Relaxed structures: Ibam Ba2ZnSb2(010) on R-3m RbTbSe2(0001)

3 cells of Ba2ZnSb2(010) on 10 of RbTbSe2(0001), with [100] along [1-100]; the film is strained by +1.3% and +0.8% in the plane and −0.4% along its normal. The learned potential PET-MAD placed the film on the substrate, for up to three pairs of terminations. DFT then relaxed up to 6 Å on each side of the interface, with the rest of the substrate held and the rest of the film rigid, and the same atoms of each slab alone.

The interface (48 Ba, 30 Rb, 48 Sb, 60 Se, 30 Tb and 24 Zn atoms), relaxed in r2SCAN+rVV10:
240
Lattice="-6.3226 -3.6503 0 10.5376 -18.2517 0 0 0 64" pbc="T T F"
Rb 6.303 -18.268 6.601
Rb 4.196 -14.617 6.601
Rb 2.088 -10.967 6.601
Rb -0.019 -7.317 6.601
Rb -2.127 -3.666 6.601
Se 4.205 -19.475 8.715
Se 2.098 -15.825 8.715
Se 6.329 -15.815 8.705
Se -0.01 -12.174 8.715
Se 4.222 -12.165 8.705
Se -2.117 -8.524 8.715
Se 2.114 -8.514 8.705
Se -4.225 -4.873 8.715
Se 0.007 -4.864 8.705
Se -2.101 -1.214 8.705
Tb 4.194 -17.047 10.267
Tb 8.444 -17.03 10.253
Tb 2.087 -13.397 10.267
Tb 6.336 -13.379 10.253
Tb -0.021 -9.746 10.267
Tb 4.229 -9.729 10.253
Tb -2.128 -6.096 10.267
Tb 2.121 -6.079 10.253
Tb -4.236 -2.446 10.267
Tb 0.014 -2.428 10.253
Se 6.323 -18.252 11.823
Se 4.215 -14.601 11.823
Se 8.43 -14.601 11.823
Se 2.108 -10.951 11.823
Se 6.323 -10.951 11.823
Se 0 -7.301 11.823
Se 4.215 -7.301 11.823
Se -2.107 -3.65 11.823
Se 2.107 -3.65 11.823
Se 0 0 11.823
Rb 4.215 -19.468 14.209
Rb 2.108 -15.818 14.209
Rb 6.323 -15.818 14.209
Rb 0 -12.168 14.209
Rb 4.215 -12.168 14.209
Rb -2.107 -8.518 14.209
Rb 2.108 -8.518 14.209
Rb -4.215 -4.867 14.209
Rb 0 -4.867 14.209
Rb -2.107 -1.217 14.209
Se 4.215 -17.035 16.594
Se 8.43 -17.035 16.594
Se 2.108 -13.385 16.594
Se 6.323 -13.385 16.594
Se 0 -9.734 16.594
Se 4.215 -9.734 16.594
Se -2.107 -6.084 16.594
Se 2.108 -6.084 16.594
Se -4.215 -2.434 16.594
Se 0 -2.434 16.594
Tb 6.323 -18.252 18.159
Tb 4.215 -14.601 18.159
Tb 8.43 -14.601 18.159
Tb 2.108 -10.951 18.159
Tb 6.323 -10.951 18.159
Tb 0 -7.301 18.159
Tb 4.215 -7.301 18.159
Tb -2.107 -3.65 18.159
Tb 2.107 -3.65 18.159
Tb 0 0 18.159
Se 4.215 -19.468 19.723
Se 2.108 -15.818 19.723
Se 6.323 -15.818 19.723
Se 0 -12.168 19.723
Se 4.215 -12.168 19.723
Se -2.107 -8.518 19.723
Se 2.108 -8.518 19.723
Se -4.215 -4.867 19.723
Se 0 -4.867 19.723
Se -2.107 -1.217 19.723
Rb 4.215 -17.035 22.108
Rb 8.43 -17.035 22.108
Rb 2.108 -13.385 22.108
Rb 6.323 -13.385 22.108
Rb 0 -9.734 22.108
Rb 4.215 -9.734 22.108
Rb -2.107 -6.084 22.108
Rb 2.108 -6.084 22.108
Rb -4.215 -2.434 22.108
Rb 0 -2.434 22.108
Se 4.22 -21.893 24.451
Se 6.323 -18.228 24.496
Se 0.024 -14.608 24.461
Se 4.234 -14.614 24.51
Se 8.426 -14.599 24.493
Se -2.102 -10.923 24.484
Se 2.13 -10.931 24.479
Se -4.201 -7.309 24.499
Se 0.002 -7.287 24.531
Se -2.083 -3.654 24.49
Tb 4.207 -19.485 26.036
Tb 8.457 -19.448 26.03
Tb 0.014 -12.17 26.016
Tb 4.255 -12.153 26.036
Tb -4.228 -4.855 26.028
Tb 2.095 -15.824 26.055
Tb 6.358 -15.803 26.081
Tb -2.118 -8.523 26.08
Tb 2.148 -8.494 26.061
Tb 0.033 -4.839 26.084
Se 6.314 -20.681 27.556
Se 4.191 -17.076 27.619
Se 8.484 -17.033 27.635
Se 2.106 -13.383 27.569
Se 0.015 -9.772 27.601
Se 4.29 -9.706 27.57
Se -2.157 -6.05 27.625
Se 0.038 -2.378 27.606
Se 6.351 -13.347 27.665
Se 2.148 -6.07 27.695
Rb 6.356 -18.25 29.636
Rb 4.196 -14.659 29.617
Rb 2.287 -10.92 29.594
Rb -0.107 -7.339 29.597
Rb -2.067 -3.514 29.63
Ba 9.345 -18.574 32.468
Ba 5.774 -12.445 32.495
Ba 2.281 -6.426 32.511
Ba 3.703 -17.709 32.553
Ba -3.256 -5.621 32.599
Ba 0.209 -11.616 32.661
Sb 6.164 -20.42 32.795
Sb 6.88 -15.884 32.767
Sb -0.077 -3.762 32.844
Sb 2.573 -14.28 32.888
Sb 3.425 -9.772 32.924
Sb -0.925 -8.283 32.972
Zn 6.545 -18.141 34.337
Zn 4.775 -15.084 34.378
Zn 3.035 -12.043 34.448
Zn -0.471 -5.981 34.446
Zn -2.228 -2.931 34.374
Zn 1.279 -9 34.481
Sb 8.732 -18.893 35.912
Sb 4.363 -17.377 35.941
Sb 5.224 -12.83 35.953
Sb 0.867 -11.281 36.029
Sb 1.703 -6.727 35.987
Sb -2.662 -5.186 35.984
Ba 5.565 -20.726 36.302
Ba 7.518 -15.553 36.296
Ba 2.045 -14.664 36.342
Ba 0.501 -3.36 36.33
Ba 4.036 -9.451 36.367
Ba -1.489 -8.57 36.379
Ba 8.693 -18.929 39.551
Ba 4.4 -17.346 39.55
Ba 5.18 -12.845 39.551
Ba 0.888 -11.262 39.55
Ba 1.667 -6.761 39.551
Ba -2.625 -5.178 39.55
Sb 5.535 -20.765 39.896
Sb 7.56 -15.51 39.897
Sb 2.023 -14.681 39.896
Sb 4.047 -9.426 39.897
Sb -1.49 -8.597 39.896
Sb 0.534 -3.342 39.897
Zn 3.389 -19.964 41.46
Zn 1.633 -16.92 41.479
Zn -0.124 -13.88 41.46
Zn -1.879 -10.836 41.479
Zn -3.637 -7.797 41.46
Zn -5.392 -4.753 41.479
Sb 9.314 -18.555 43.038
Sb 3.785 -17.722 43.04
Sb 5.801 -12.471 43.038
Sb 0.273 -11.638 43.04
Sb 2.289 -6.387 43.038
Sb -3.24 -5.554 43.04
Ba 6.158 -20.389 43.386
Ba 6.938 -15.888 43.384
Ba 2.646 -14.305 43.386
Ba 3.425 -9.804 43.384
Ba -0.867 -8.221 43.386
Ba -0.088 -3.72 43.384
Ba 9.318 -18.563 46.61
Ba 3.775 -17.712 46.61
Ba 5.805 -12.479 46.61
Ba 0.262 -11.628 46.61
Ba 2.293 -6.395 46.61
Ba -3.25 -5.544 46.61
Sb 6.155 -20.377 46.957
Sb 6.94 -15.897 46.955
Sb 2.642 -14.293 46.957
Sb 3.428 -9.813 46.955
Sb -0.871 -8.209 46.957
Sb -0.085 -3.729 46.955
Zn 6.551 -18.137 48.538
Zn 4.794 -15.097 48.519
Zn 3.038 -12.053 48.538
Zn 1.281 -9.013 48.519
Zn -0.474 -5.969 48.538
Zn -2.232 -2.929 48.519
Sb 8.703 -18.939 50.1
Sb 4.396 -17.338 50.097
Sb 5.19 -12.855 50.1
Sb 0.884 -11.254 50.097
Sb 1.678 -6.771 50.1
Sb -2.629 -5.17 50.097
Ba 5.533 -20.755 50.444
Ba 7.563 -15.521 50.446
Ba 2.02 -14.671 50.444
Ba 4.051 -9.438 50.446
Ba -1.493 -8.587 50.444
Ba 0.538 -3.354 50.446
Ba 8.684 -18.929 53.627
Ba 4.412 -17.335 53.625
Ba 5.171 -12.845 53.627
Ba 0.9 -11.251 53.625
Ba 1.659 -6.761 53.627
Ba -2.613 -5.167 53.625
Sb 5.555 -20.731 54.011
Sb 7.548 -15.527 54.014
Sb 2.043 -14.647 54.011
Sb 4.035 -9.443 54.014
Sb -1.47 -8.563 54.011
Sb 0.522 -3.36 54.014
Zn 3.392 -19.954 55.523
Zn 1.636 -16.911 55.527
Zn -0.12 -13.87 55.523
Zn -1.876 -10.827 55.527
Zn -3.633 -7.786 55.523
Zn -5.389 -4.743 55.527
Sb 9.305 -18.568 57.094
Sb 3.804 -17.686 57.095
Sb 5.792 -12.484 57.094
Sb 0.292 -11.602 57.095
Sb 2.28 -6.4 57.094
Sb -3.221 -5.518 57.095
Ba 6.09 -20.423 57.426
Ba 7.015 -15.837 57.424
Ba 2.577 -14.339 57.426
Ba 3.503 -9.753 57.424
Ba -0.936 -8.255 57.426
Ba -0.01 -3.669 57.424

The strained slab of Ibam Ba2ZnSb2(010) alone (48 Ba, 48 Sb and 24 Zn atoms), relaxed in r2SCAN+rVV10:
120
Lattice="-6.3226 -3.6503 0 10.5376 -18.2517 0 0 0 38.4" pbc="T T F"
Ba 9.273 -18.592 6.787
Ba 3.887 -17.647 6.786
Ba 5.761 -12.508 6.787
Ba 0.373 -11.564 6.786
Ba 2.248 -6.424 6.787
Ba -3.138 -5.479 6.785
Sb 6.155 -20.393 7.075
Sb 7.005 -15.846 7.077
Sb 2.643 -14.309 7.075
Sb 3.492 -9.762 7.075
Sb -0.87 -8.225 7.074
Sb -0.02 -3.678 7.075
Zn 6.58 -18.119 8.646
Zn 4.824 -15.077 8.645
Zn 3.067 -12.035 8.644
Zn 1.311 -8.993 8.644
Zn -0.446 -5.952 8.644
Zn -2.202 -2.909 8.644
Sb 8.743 -18.898 10.198
Sb 4.416 -17.342 10.198
Sb 5.231 -12.813 10.197
Sb 0.903 -11.258 10.197
Sb 1.718 -6.73 10.197
Sb -2.61 -5.174 10.197
Ba 5.571 -20.731 10.537
Ba 7.587 -15.509 10.539
Ba 2.058 -14.646 10.537
Ba 4.074 -9.426 10.539
Ba -1.454 -8.563 10.537
Ba 0.561 -3.342 10.539
Ba 8.722 -18.919 13.757
Ba 4.43 -17.337 13.757
Ba 5.21 -12.835 13.757
Ba 0.917 -11.253 13.757
Ba 1.697 -6.751 13.757
Ba -2.595 -5.169 13.757
Sb 5.565 -20.755 14.102
Sb 7.589 -15.5 14.104
Sb 2.052 -14.671 14.102
Sb 4.077 -9.416 14.104
Sb -1.46 -8.587 14.102
Sb 0.564 -3.332 14.104
Zn 3.418 -19.955 15.666
Zn 1.663 -16.911 15.685
Zn -0.094 -13.871 15.666
Zn -1.85 -10.827 15.685
Zn -3.607 -7.787 15.666
Zn -5.362 -4.743 15.685
Sb 9.343 -18.545 17.244
Sb 3.815 -17.712 17.247
Sb 5.831 -12.461 17.244
Sb 0.302 -11.628 17.247
Sb 2.318 -6.377 17.244
Sb -3.21 -5.544 17.247
Ba 6.188 -20.379 17.593
Ba 6.967 -15.878 17.59
Ba 2.675 -14.295 17.593
Ba 3.455 -9.794 17.59
Ba -0.837 -8.211 17.593
Ba -0.058 -3.711 17.59
Ba 9.348 -18.553 20.816
Ba 3.805 -17.702 20.816
Ba 5.835 -12.469 20.816
Ba 0.292 -11.618 20.816
Ba 2.323 -6.386 20.816
Ba -3.221 -5.535 20.816
Sb 6.184 -20.367 21.163
Sb 6.97 -15.888 21.162
Sb 2.672 -14.283 21.163
Sb 3.457 -9.804 21.162
Sb -0.841 -8.199 21.163
Sb -0.055 -3.72 21.162
Zn 6.58 -18.128 22.744
Zn 4.823 -15.088 22.726
Zn 3.068 -12.044 22.744
Zn 1.311 -9.004 22.726
Zn -0.445 -5.96 22.744
Zn -2.202 -2.92 22.726
Sb 8.732 -18.929 24.306
Sb 4.426 -17.328 24.304
Sb 5.22 -12.845 24.306
Sb 0.913 -11.245 24.304
Sb 1.707 -6.761 24.306
Sb -2.599 -5.161 24.304
Ba 5.562 -20.745 24.65
Ba 2.05 -14.662 24.65
Ba -1.463 -8.578 24.65
Ba 7.593 -15.512 24.652
Ba 4.08 -9.428 24.652
Ba 0.568 -3.344 24.652
Ba 8.713 -18.919 27.834
Ba 4.442 -17.325 27.832
Ba 5.201 -12.835 27.834
Ba 0.929 -11.241 27.832
Ba 1.688 -6.752 27.834
Ba -2.583 -5.157 27.832
Sb 5.585 -20.721 28.217
Sb 7.577 -15.518 28.22
Sb 2.072 -14.637 28.217
Sb 4.065 -9.434 28.22
Sb -1.44 -8.554 28.217
Sb 0.552 -3.35 28.22
Zn 3.422 -19.944 29.73
Zn 1.666 -16.901 29.734
Zn -0.091 -13.86 29.73
Zn -1.847 -10.817 29.734
Zn -3.603 -7.776 29.73
Zn -5.359 -4.733 29.734
Sb 9.334 -18.558 31.3
Sb 3.834 -17.676 31.302
Sb 5.822 -12.474 31.3
Sb 0.321 -11.592 31.302
Sb 2.309 -6.39 31.3
Sb -3.191 -5.508 31.302
Ba 6.119 -20.413 31.633
Ba 7.045 -15.827 31.63
Ba 2.607 -14.329 31.633
Ba 3.532 -9.743 31.63
Ba -0.906 -8.245 31.633
Ba 0.02 -3.659 31.63
